Relaxed crystal structures

Sc3ZnGa3 (C2/m), relaxed in r2SCAN:
{"group": "C2/m", "cell": {"a": 10.138, "b": 4.14, "c": 13.315, "beta": 109.53}, "sites": [["Sc", "4i", 0.0317, 0, 0.3791], ["Sc", "4i", 0.1012, 0, 0.9216], ["Sc", "4i", 0.2357, 0, 0.2206], ["Zn", "4i", 0.2589, 0, 0.6076], ["Ga", "4i", 0.3715, 0, 0.4506], ["Ga", "4i", 0.3842, 0, 0.9258], ["Ga", "4i", 0.4755, 0, 0.7689]]}

Sc3Ga3Al (C2/m), relaxed in r2SCAN:
{"group": "C2/m", "cell": {"a": 10.333, "b": 4.128, "c": 13.326, "beta": 109.62}, "sites": [["Sc", "4i", 0.0164, 0, 0.3739], ["Sc", "4i", 0.1049, 0, 0.9238], ["Sc", "4i", 0.2347, 0, 0.2228], ["Ga", "4i", 0.3739, 0, 0.4496], ["Ga", "4i", 0.385, 0, 0.9256], ["Ga", "4i", 0.4819, 0, 0.7738], ["Al", "4i", 0.2672, 0, 0.6065]]}

Sc3Ga3Al (Cmcm), relaxed in r2SCAN:
{"group": "Cmcm", "cell": {"a": 4.008, "b": 10.117, "c": 13.201}, "sites": [["Sc", "8f", 0, 0.2967, 0.1019], ["Sc", "4c", 0, 0.0128, 0.25], ["Ga", "8f", 0, 0.5867, 0.102], ["Ga", "4c", 0, 0.739, 0.25], ["Al", "4a", 0, 0, 0]]}

Sc3ZnGa3 (Cmcm), relaxed in r2SCAN:
{"group": "Cmcm", "cell": {"a": 3.975, "b": 10.143, "c": 13.121}, "sites": [["Sc", "8f", 0, 0.2919, 0.1024], ["Sc", "4c", 0, 0.0068, 0.25], ["Ga", "8f", 0, 0.5802, 0.0984], ["Ga", "4c", 0, 0.7332, 0.25], ["Zn", "4a", 0, 0, 0]]}
